Relaxed structures from a DFT study of the etch step (*Si)2(*SiI)SiI + I2(g) → (*Si)2SiI2 + *SiI2 (I2 breaking the Si-Si dimer bond) on Si(100)-(2×1), with one I on each dimer atom

They can include metastable forms and reference structures, such as a clean host or a free molecule. Learned potentials proposed many of the starting structures, and made any amorphous part.

A slab (H16I8Si56), relaxed in r2SCAN+rVV10 with the first 32 atoms held:
80
Lattice="10.8715 0 0 0 10.8715 0 0 0 30" pbc="T T F"
H 0.806 0.806 6.005
H 6.239 0.804 6
H 1.912 1.912 6.005
H 7.35 1.914 6
H 3.524 3.524 6.005
H 8.957 3.522 6
H 4.63 4.63 6.005
H 10.068 4.632 6
H 0.804 6.239 6
H 6.242 6.242 6.005
H 7.348 7.348 6.005
H 1.914 7.35 6
H 3.522 8.957 6
H 8.959 8.959 6.005
H 4.632 10.068 6
H 10.066 10.066 6.005
Si 0 0 6.928
Si 5.436 0 6.928
Si 2.718 2.718 6.928
Si 8.154 2.718 6.928
Si 0 5.436 6.928
Si 5.436 5.436 6.928
Si 2.718 8.154 6.928
Si 8.154 8.154 6.928
Si 4.077 1.359 8.287
Si 9.513 1.359 8.287
Si 1.359 4.077 8.287
Si 6.795 4.077 8.287
Si 4.077 6.795 8.287
Si 9.513 6.795 8.287
Si 1.359 9.513 8.287
Si 6.795 9.513 8.287
Si 8.132 0.022 9.633
Si 8.175 5.414 9.633
Si 2.697 5.457 9.633
Si 2.739 10.85 9.633
Si 5.459 2.694 9.652
Si 10.848 2.742 9.653
Si 0.023 8.129 9.653
Si 5.412 8.177 9.652
Si 1.366 1.349 10.918
Si 4.068 4.085 10.918
Si 6.804 6.787 10.918
Si 9.502 9.519 10.919
Si 6.807 1.346 11.081
Si 9.501 4.09 11.082
Si 1.37 6.781 11.081
Si 4.064 9.525 11.08
Si 2.716 2.718 12.237
Si 5.436 5.435 12.237
Si 8.151 8.154 12.241
Si 10.87 10.87 12.238
Si 8.153 2.718 12.48
Si -0.001 5.437 12.482
Si 2.716 8.153 12.479
Si 5.435 10.87 12.48
Si 9.608 1.318 13.723
Si 4.034 1.455 13.721
Si 1.399 3.98 13.722
Si 6.697 4.117 13.724
Si 4.172 6.754 13.721
Si 9.469 6.892 13.726
Si 6.834 9.416 13.726
Si 1.26 9.553 13.723
Si 2.267 0.448 14.855
Si 3.165 4.987 14.855
Si 7.702 5.884 14.86
Si 8.597 10.427 14.861
Si 0.568 2.149 14.993
Si 4.864 3.287 14.994
Si 6.003 7.583 14.995
Si 10.298 8.726 14.997
I 7.687 0.464 16.942
I 8.609 4.97 16.941
I 2.248 5.902 16.933
I 3.174 10.408 16.937
I 0.372 2.345 17.439
I 5.056 3.089 17.44
I 5.807 7.78 17.439
I 10.494 8.526 17.442

A slab (H16I10Si56), relaxed in r2SCAN+rVV10 with the first 32 atoms held:
82
Lattice="10.8715 0 0 0 10.8715 0 0 0 30" pbc="T T F"
H 0.806 0.806 6.005
H 6.239 0.804 6
H 1.912 1.912 6.005
H 7.35 1.914 6
H 3.524 3.524 6.005
H 8.957 3.522 6
H 4.63 4.63 6.005
H 10.068 4.632 6
H 0.804 6.239 6
H 6.242 6.242 6.005
H 7.348 7.348 6.005
H 1.914 7.35 6
H 3.522 8.957 6
H 8.959 8.959 6.005
H 4.632 10.068 6
H 10.066 10.066 6.005
Si 0 0 6.928
Si 5.436 0 6.928
Si 2.718 2.718 6.928
Si 8.154 2.718 6.928
Si 0 5.436 6.928
Si 5.436 5.436 6.928
Si 2.718 8.154 6.928
Si 8.154 8.154 6.928
Si 4.077 1.359 8.287
Si 9.513 1.359 8.287
Si 1.359 4.077 8.287
Si 6.795 4.077 8.287
Si 4.077 6.795 8.287
Si 9.513 6.795 8.287
Si 1.359 9.513 8.287
Si 6.795 9.513 8.287
Si 8.132 0.022 9.632
Si 8.176 5.414 9.634
Si 2.695 5.457 9.632
Si 2.739 10.85 9.636
Si 5.459 2.694 9.654
Si 10.85 2.739 9.653
Si 0.024 8.13 9.654
Si 5.411 8.178 9.651
Si 1.368 1.35 10.925
Si 4.064 4.083 10.917
Si 6.802 6.788 10.916
Si 9.506 9.525 10.918
Si 6.809 1.345 11.081
Si 9.503 4.087 11.081
Si 1.372 6.78 11.081
Si 4.065 9.524 11.083
Si 0 -0.001 12.246
Si 2.718 2.718 12.245
Si 5.429 5.438 12.231
Si 8.151 8.16 12.232
Si 5.437 0 12.481
Si 8.159 2.713 12.48
Si 0.004 5.43 12.48
Si 2.717 8.152 12.481
Si 9.613 1.317 13.736
Si 4.04 1.454 13.727
Si 1.401 3.977 13.736
Si 6.69 4.112 13.705
Si 4.171 6.75 13.725
Si 9.476 6.898 13.706
Si 6.839 9.419 13.726
Si 1.262 9.548 13.729
Si 7.692 5.895 14.811
Si 2.279 0.438 14.863
Si 3.17 4.984 14.868
Si 8.604 10.42 14.87
Si 0.579 2.139 15.01
Si 4.873 3.286 14.998
Si 5.999 7.589 14.995
Si 10.302 8.715 15.002
I 8.715 4.887 16.821
I 3.203 10.392 16.937
I 7.713 0.432 16.968
I 2.286 5.877 16.965
I 5.129 3.114 17.436
I 5.853 7.735 17.444
I 10.482 8.469 17.441
I 0.396 2.321 17.46
I 8.038 5.316 20.068
I 7.805 5.394 22.768

A slab (H16I10Si56), relaxed in r2SCAN+rVV10 with the first 32 atoms held:
82
Lattice="10.8715 0 0 0 10.8715 0 0 0 30" pbc="T T F"
H 0.806 0.806 6.005
H 6.239 0.804 6
H 1.912 1.912 6.005
H 7.35 1.914 6
H 3.524 3.524 6.005
H 8.957 3.522 6
H 4.63 4.63 6.005
H 10.068 4.632 6
H 0.804 6.239 6
H 6.242 6.242 6.005
H 7.348 7.348 6.005
H 1.914 7.35 6
H 3.522 8.957 6
H 8.959 8.959 6.005
H 4.632 10.068 6
H 10.066 10.066 6.005
Si 0 0 6.928
Si 5.436 0 6.928
Si 2.718 2.718 6.928
Si 8.154 2.718 6.928
Si 0 5.436 6.928
Si 5.436 5.436 6.928
Si 2.718 8.154 6.928
Si 8.154 8.154 6.928
Si 4.077 1.359 8.287
Si 9.513 1.359 8.287
Si 1.359 4.077 8.287
Si 6.795 4.077 8.287
Si 4.077 6.795 8.287
Si 9.513 6.795 8.287
Si 1.359 9.513 8.287
Si 6.795 9.513 8.287
Si 8.133 0.021 9.634
Si 8.175 5.414 9.634
Si 2.696 5.457 9.634
Si 2.739 10.85 9.634
Si 5.46 2.693 9.651
Si 10.848 2.743 9.654
Si 0.024 8.129 9.652
Si 5.412 8.177 9.653
Si 1.365 1.348 10.919
Si 4.069 4.084 10.919
Si 6.805 6.787 10.918
Si 9.504 9.52 10.919
Si 6.807 1.347 11.082
Si 9.5 4.09 11.082
Si 1.37 6.783 11.082
Si 4.065 9.526 11.081
Si 10.87 -0.001 12.24
Si 2.717 2.717 12.236
Si 5.437 5.435 12.236
Si 8.154 8.155 12.24
Si 5.435 0 12.48
Si 8.152 2.718 12.482
Si 10.87 5.438 12.481
Si 2.716 8.154 12.481
Si 9.609 1.319 13.724
Si 4.036 1.457 13.722
Si 1.399 3.98 13.719
Si 6.696 4.118 13.724
Si 4.176 6.755 13.719
Si 9.471 6.893 13.727
Si 6.835 9.417 13.724
Si 1.259 9.553 13.727
Si 2.268 0.451 14.857
Si 3.163 4.99 14.851
Si 7.702 5.885 14.859
Si 8.596 10.428 14.862
Si 0.568 2.152 14.993
Si 4.863 3.29 14.996
Si 6.005 7.586 14.993
Si 10.297 8.727 15
I 7.68 0.458 16.945
I 8.599 4.979 16.949
I 2.256 5.905 16.928
I 3.169 10.413 16.946
I 0.367 2.356 17.438
I 5.044 3.101 17.445
I 5.798 7.774 17.434
I 10.491 8.518 17.447
I 2.641 8.145 20.26
I 4.106 5.994 20.869

A slab (H16I10Si56), relaxed in r2SCAN+rVV10 with the first 32 atoms held:
82
Lattice="10.8715 0 0 0 10.8715 0 0 0 30" pbc="T T F"
H 0.806 0.806 6.005
H 6.239 0.804 6
H 1.912 1.912 6.005
H 7.35 1.914 6
H 3.524 3.524 6.005
H 8.957 3.522 6
H 4.63 4.63 6.005
H 10.068 4.632 6
H 0.804 6.239 6
H 6.242 6.242 6.005
H 7.348 7.348 6.005
H 1.914 7.35 6
H 3.522 8.957 6
H 8.959 8.959 6.005
H 4.632 10.068 6
H 10.066 10.066 6.005
Si 0 0 6.928
Si 5.436 0 6.928
Si 2.718 2.718 6.928
Si 8.154 2.718 6.928
Si 0 5.436 6.928
Si 5.436 5.436 6.928
Si 2.718 8.154 6.928
Si 8.154 8.154 6.928
Si 4.077 1.359 8.287
Si 9.513 1.359 8.287
Si 1.359 4.077 8.287
Si 6.795 4.077 8.287
Si 4.077 6.795 8.287
Si 9.513 6.795 8.287
Si 1.359 9.513 8.287
Si 6.795 9.513 8.287
Si 8.132 0.021 9.634
Si 8.175 5.414 9.633
Si 2.696 5.457 9.634
Si 2.739 10.85 9.633
Si 5.459 2.694 9.652
Si 10.848 2.741 9.653
Si 0.023 8.13 9.652
Si 5.413 8.177 9.653
Si 1.367 1.351 10.92
Si 4.069 4.083 10.919
Si 6.803 6.785 10.92
Si 9.505 9.52 10.92
Si 6.807 1.347 11.081
Si 9.5 4.09 11.082
Si 1.37 6.782 11.08
Si 4.064 9.525 11.081
Si 0.001 0 12.24
Si 2.718 2.717 12.241
Si 5.436 5.433 12.239
Si 8.155 8.152 12.239
Si 5.435 0.001 12.48
Si 8.153 2.719 12.481
Si 0 5.436 12.481
Si 2.717 8.154 12.478
Si 9.609 1.319 13.723
Si 4.036 1.455 13.727
Si 1.399 3.98 13.724
Si 6.699 4.118 13.727
Si 4.171 6.753 13.718
Si 9.473 6.892 13.726
Si 6.835 9.416 13.72
Si 1.264 9.554 13.725
Si 2.269 0.449 14.862
Si 3.165 4.989 14.858
Si 7.703 5.889 14.859
Si 8.601 10.423 14.855
Si 0.568 2.149 14.995
Si 4.866 3.288 14.998
Si 5.999 7.586 14.988
Si 10.304 8.725 14.996
I 7.691 0.448 16.942
I 2.248 5.905 16.934
I 8.598 4.992 16.956
I 3.17 10.415 16.95
I 0.362 2.351 17.439
I 5.061 3.091 17.445
I 5.799 7.786 17.428
I 10.484 8.529 17.442
I 8.164 7.573 20.767
I 6.791 9.856 20.931

A slab (H16I10Si56), relaxed in r2SCAN+rVV10 with the first 32 atoms held:
82
Lattice="10.8715 0 0 0 10.8715 0 0 0 30" pbc="T T F"
H 0.806 0.806 6.005
H 6.239 0.804 6
H 1.912 1.912 6.005
H 7.35 1.914 6
H 3.524 3.524 6.005
H 8.957 3.522 6
H 4.63 4.63 6.005
H 10.068 4.632 6
H 0.804 6.239 6
H 6.242 6.242 6.005
H 7.348 7.348 6.005
H 1.914 7.35 6
H 3.522 8.957 6
H 8.959 8.959 6.005
H 4.632 10.068 6
H 10.066 10.066 6.005
Si 0 0 6.928
Si 5.436 0 6.928
Si 2.718 2.718 6.928
Si 8.154 2.718 6.928
Si 0 5.436 6.928
Si 5.436 5.436 6.928
Si 2.718 8.154 6.928
Si 8.154 8.154 6.928
Si 4.077 1.359 8.287
Si 9.513 1.359 8.287
Si 1.359 4.077 8.287
Si 6.795 4.077 8.287
Si 4.077 6.795 8.287
Si 9.513 6.795 8.287
Si 1.359 9.513 8.287
Si 6.795 9.513 8.287
Si 8.132 0.023 9.632
Si 8.176 5.414 9.634
Si 2.695 5.457 9.632
Si 2.739 10.85 9.636
Si 5.459 2.694 9.654
Si 10.85 2.74 9.653
Si 0.024 8.13 9.654
Si 5.411 8.178 9.651
Si 1.368 1.35 10.925
Si 4.064 4.083 10.918
Si 6.801 6.788 10.916
Si 9.506 9.526 10.917
Si 6.809 1.346 11.081
Si 9.503 4.087 11.081
Si 1.372 6.78 11.081
Si 4.065 9.525 11.082
Si -0.001 0 12.245
Si 2.718 2.718 12.247
Si 5.429 5.438 12.232
Si 8.15 8.16 12.231
Si 5.438 0 12.481
Si 8.159 2.714 12.481
Si 0.004 5.43 12.48
Si 2.718 8.152 12.48
Si 9.612 1.317 13.737
Si 4.041 1.456 13.728
Si 1.401 3.977 13.738
Si 6.692 4.115 13.707
Si 4.17 6.751 13.726
Si 9.477 6.9 13.704
Si 6.839 9.419 13.725
Si 1.264 9.55 13.725
Si 7.696 5.898 14.812
Si 2.28 0.438 14.862
Si 3.17 4.985 14.871
Si 8.606 10.419 14.868
Si 0.579 2.139 15.011
Si 4.875 3.287 15.001
Si 6 7.589 14.994
Si 10.304 8.716 14.997
I 8.705 4.856 16.814
I 3.196 10.379 16.934
I 7.716 0.427 16.968
I 2.288 5.872 16.97
I 5.116 3.098 17.44
I 5.856 7.733 17.442
I 10.47 8.449 17.433
I 0.399 2.317 17.462
I 8.386 5.725 20.044
I 8.336 6.115 22.729

A slab (H16I10Si56), relaxed in r2SCAN+rVV10 with the first 32 atoms held:
82
Lattice="10.8715 0 0 0 10.8715 0 0 0 30" pbc="T T F"
H 0.806 0.806 6.005
H 6.239 0.804 6
H 1.912 1.912 6.005
H 7.35 1.914 6
H 3.524 3.524 6.005
H 8.957 3.522 6
H 4.63 4.63 6.005
H 10.068 4.632 6
H 0.804 6.239 6
H 6.242 6.242 6.005
H 7.348 7.348 6.005
H 1.914 7.35 6
H 3.522 8.957 6
H 8.959 8.959 6.005
H 4.632 10.068 6
H 10.066 10.066 6.005
Si 0 0 6.928
Si 5.436 0 6.928
Si 2.718 2.718 6.928
Si 8.154 2.718 6.928
Si 0 5.436 6.928
Si 5.436 5.436 6.928
Si 2.718 8.154 6.928
Si 8.154 8.154 6.928
Si 4.077 1.359 8.287
Si 9.513 1.359 8.287
Si 1.359 4.077 8.287
Si 6.795 4.077 8.287
Si 4.077 6.795 8.287
Si 9.513 6.795 8.287
Si 1.359 9.513 8.287
Si 6.795 9.513 8.287
Si 8.128 0.026 9.623
Si 0.018 2.732 9.649
Si 8.156 5.424 9.602
Si 0.036 8.122 9.641
Si 5.439 2.697 9.653
Si 2.704 5.458 9.656
Si 5.401 8.164 9.671
Si 2.73 10.865 9.653
Si 6.767 6.727 10.935
Si 9.528 9.531 10.878
Si 1.423 1.402 10.996
Si 4.061 4.071 10.965
Si 9.534 4.131 10.98
Si 6.773 1.337 11.058
Si 1.388 6.805 11.099
Si 4.015 9.497 11.097
Si 8.133 8.158 12.132
Si 0.062 10.836 12.213
Si 8.221 2.734 12.304
Si 5.451 5.335 12.334
Si 2.725 2.816 12.419
Si 10.821 5.488 12.433
Si 5.353 0.01 12.462
Si 2.716 8.123 12.585
Si 9.611 1.339 13.54
Si 6.741 9.338 13.575
Si 6.894 4.03 13.708
Si 9.441 6.985 13.655
Si 1.236 4.084 13.821
Si 4.195 6.629 13.838
Si 1.257 9.597 13.836
Si 4.027 1.448 13.864
Si 8.468 10.487 14.549
Si 7.797 5.884 14.845
Si 2.206 0.528 15.033
Si 0.411 2.15 14.989
Si 6.043 7.532 15.009
Si 10.152 8.87 14.972
Si 5.76 2.547 15.161
Si 2.614 5.441 15.163
I 2.018 7.504 16.374
I 6.991 0.571 16.462
I 9.209 5.391 16.794
I 2.476 3.981 17.141
I 5.902 3.848 17.249
I 3.141 0.134 17.297
I 10.379 1.964 17.281
I 5.79 8.004 17.394
I 9.867 9.016 17.448
I 5.716 0.202 19.642
